Relaxed structures from a DFT study of SiCl3 adsorbed on Si-terminated Mo3Si(110)

They can include metastable forms and reference structures, such as a clean host or a free molecule. Learned potentials proposed many of the starting structures, and made any amorphous part.

A slab (Cl3Mo48Si25), relaxed in rev-vdW-DF2 with the first 32 atoms held:
76
Lattice="11.9807 0 0 -3.9936 11.2955 0 0 0 22.5" pbc="T T F"
Si 5.99 0 6
Si 9.984 1.412 6
Si 1.997 2.824 6
Si 5.99 4.236 6
Si -1.997 5.648 6
Si 1.997 7.06 6
Si 5.99 8.472 6
Si -1.997 9.884 6
Mo 0.499 0.706 6.865
Mo 3.494 0.706 6.865
Mo -0.499 3.53 6.865
Mo 8.486 3.53 6.865
Mo 4.493 6.354 6.865
Mo 7.488 6.354 6.865
Mo 0.499 9.178 6.865
Mo 3.494 9.178 6.865
Mo 7.987 0.706 7.729
Mo 5.99 2.118 7.729
Mo 3.994 3.53 7.729
Mo 1.997 4.942 7.729
Mo 0 6.354 7.729
Mo -1.997 7.766 7.729
Mo 7.987 9.178 7.729
Mo 5.99 10.589 7.729
Mo 1.498 2.118 8.594
Mo 10.483 2.118 8.594
Mo 6.489 4.942 8.594
Mo 9.485 4.942 8.594
Mo 2.496 7.766 8.594
Mo 5.491 7.766 8.594
Mo -1.498 10.589 8.594
Mo 1.498 10.589 8.594
Si 0.003 0.014 9.436
Si 3.977 1.388 9.431
Si 7.988 2.826 9.449
Si -0.001 4.218 9.444
Si 3.995 5.65 9.449
Si 7.983 7.054 9.423
Si 0.013 8.479 9.436
Si 3.977 9.877 9.444
Mo 9.398 0.639 10.327
Mo 6.525 0.802 10.332
Mo 5.428 3.44 10.264
Mo 2.575 3.595 10.332
Mo 1.464 6.249 10.327
Mo -1.429 6.435 10.316
Mo -2.558 9.089 10.317
Mo 6.544 9.269 10.316
Mo 8.007 4.952 11.139
Mo 5.993 6.375 11.14
Mo 1.986 0.691 11.16
Mo -0.008 2.107 11.162
Mo 9.983 3.526 11.169
Mo 3.99 7.764 11.17
Mo 1.989 9.166 11.162
Mo -0.01 10.575 11.16
Mo 0.456 4.849 12.107
Mo 8.441 7.701 12.099
Mo -0.454 7.819 12.113
Mo 4.419 10.518 12.107
Mo 7.524 10.65 12.112
Mo 4.422 2.018 12.188
Mo 7.534 2.217 12.204
Mo 3.573 5.018 12.205
Si 5.969 4.205 12.538
Si 6.02 0.051 12.696
Si 9.927 1.334 12.699
Si 2.035 2.869 12.696
Si -1.947 5.707 12.688
Si 1.943 6.98 12.7
Si 6.029 8.539 12.688
Si -2.045 9.816 12.692
Si 4.796 2.547 14.558
Cl 6.977 2.603 15.008
Cl 4.123 4.623 15.005
Cl 4.088 1.544 16.236

A slab (Cl3Mo48Si25), relaxed in rev-vdW-DF2 with the first 32 atoms held:
76
Lattice="11.9807 0 0 -3.9936 11.2955 0 0 0 22.5" pbc="T T F"
Si 5.99 0 6
Si 9.984 1.412 6
Si 1.997 2.824 6
Si 5.99 4.236 6
Si -1.997 5.648 6
Si 1.997 7.06 6
Si 5.99 8.472 6
Si -1.997 9.884 6
Mo 0.499 0.706 6.865
Mo 3.494 0.706 6.865
Mo -0.499 3.53 6.865
Mo 8.486 3.53 6.865
Mo 4.493 6.354 6.865
Mo 7.488 6.354 6.865
Mo 0.499 9.178 6.865
Mo 3.494 9.178 6.865
Mo 7.987 0.706 7.729
Mo 5.99 2.118 7.729
Mo 3.994 3.53 7.729
Mo 1.997 4.942 7.729
Mo 0 6.354 7.729
Mo -1.997 7.766 7.729
Mo 7.987 9.178 7.729
Mo 5.99 10.589 7.729
Mo 1.498 2.118 8.594
Mo 10.483 2.118 8.594
Mo 6.489 4.942 8.594
Mo 9.485 4.942 8.594
Mo 2.496 7.766 8.594
Mo 5.491 7.766 8.594
Mo -1.498 10.589 8.594
Mo 1.498 10.589 8.594
Si 0.016 0.011 9.442
Si 3.977 1.402 9.444
Si 7.994 2.833 9.43
Si -0.01 4.227 9.44
Si 3.998 5.657 9.438
Si 7.988 7.045 9.441
Si 0.004 8.479 9.445
Si 3.983 9.874 9.432
Mo 9.425 0.618 10.318
Mo 6.545 0.79 10.318
Mo 5.424 3.442 10.316
Mo 2.525 3.625 10.32
Mo 1.419 6.286 10.295
Mo -1.416 6.429 10.325
Mo -2.527 9.078 10.323
Mo 6.556 9.264 10.312
Mo 7.978 4.928 11.148
Mo 4.005 7.776 11.144
Mo 1.997 0.713 11.168
Mo -0.005 2.115 11.17
Mo 9.98 3.518 11.153
Mo 5.994 6.352 11.154
Mo 1.992 9.179 11.164
Mo -0.001 10.591 11.174
Mo 4.434 2.063 12.114
Mo 7.53 2.178 12.106
Mo 3.556 5.015 12.083
Mo 8.437 7.676 12.092
Mo 4.447 10.524 12.099
Mo 7.527 10.642 12.115
Mo 0.406 4.864 12.234
Mo -0.41 7.871 12.222
Si 1.996 6.974 12.624
Si 6.031 0.067 12.69
Si 9.938 1.349 12.692
Si 2.029 2.911 12.713
Si 5.947 4.168 12.686
Si -1.988 5.69 12.665
Si 6.04 8.531 12.683
Si -2.06 9.822 12.691
Si 0.318 5.462 14.655
Cl -0.272 7.641 14.837
Cl -1.134 4.602 15.901
Cl 2.027 5.491 15.875

A slab (Cl3Mo48Si25), relaxed in rev-vdW-DF2 with the first 32 atoms held:
76
Lattice="11.9807 0 0 -3.9936 11.2955 0 0 0 22.5" pbc="T T F"
Si 5.99 0 6
Si 9.984 1.412 6
Si 1.997 2.824 6
Si 5.99 4.236 6
Si -1.997 5.648 6
Si 1.997 7.06 6
Si 5.99 8.472 6
Si -1.997 9.884 6
Mo 0.499 0.706 6.865
Mo 3.494 0.706 6.865
Mo -0.499 3.53 6.865
Mo 8.486 3.53 6.865
Mo 4.493 6.354 6.865
Mo 7.488 6.354 6.865
Mo 0.499 9.178 6.865
Mo 3.494 9.178 6.865
Mo 7.987 0.706 7.729
Mo 5.99 2.118 7.729
Mo 3.994 3.53 7.729
Mo 1.997 4.942 7.729
Mo 0 6.354 7.729
Mo -1.997 7.766 7.729
Mo 7.987 9.178 7.729
Mo 5.99 10.589 7.729
Mo 1.498 2.118 8.594
Mo 10.483 2.118 8.594
Mo 6.489 4.942 8.594
Mo 9.485 4.942 8.594
Mo 2.496 7.766 8.594
Mo 5.491 7.766 8.594
Mo -1.498 10.589 8.594
Mo 1.498 10.589 8.594
Si 0.011 0.011 9.443
Si 3.984 1.4 9.438
Si 7.997 2.838 9.438
Si -0.01 4.221 9.44
Si 3.998 5.662 9.444
Si 7.976 7.045 9.442
Si 0.003 8.475 9.442
Si 3.986 9.872 9.435
Mo 9.425 0.622 10.318
Mo 6.551 0.795 10.318
Mo 5.429 3.446 10.321
Mo 2.555 3.614 10.319
Mo 1.423 6.285 10.316
Mo -1.443 6.428 10.298
Mo -2.535 9.089 10.308
Mo 6.55 9.261 10.315
Mo 1.999 0.698 11.168
Mo -0.001 2.111 11.163
Mo 9.98 3.528 11.166
Mo 7.986 4.934 11.166
Mo 5.985 6.349 11.163
Mo 3.992 7.768 11.165
Mo 2.002 9.187 11.151
Mo 0.004 10.595 11.164
Mo 4.45 2.059 12.114
Mo 7.533 2.181 12.11
Mo 0.441 4.869 12.086
Mo 3.528 5.004 12.118
Mo 8.449 7.706 12.072
Mo 4.452 10.526 12.107
Mo 7.54 10.639 12.108
Mo -0.396 7.922 12.183
Si 6.039 0.062 12.69
Si 9.943 1.342 12.688
Si 2.037 2.887 12.689
Si 5.941 4.174 12.693
Si -1.93 5.749 12.674
Si 1.943 6.996 12.693
Si 6.041 8.53 12.686
Si -2.034 9.825 12.732
Si -0.296 8.314 14.68
Cl -1.585 10.012 15.292
Cl 1.505 8.996 15.534
Cl -0.941 6.841 16.014
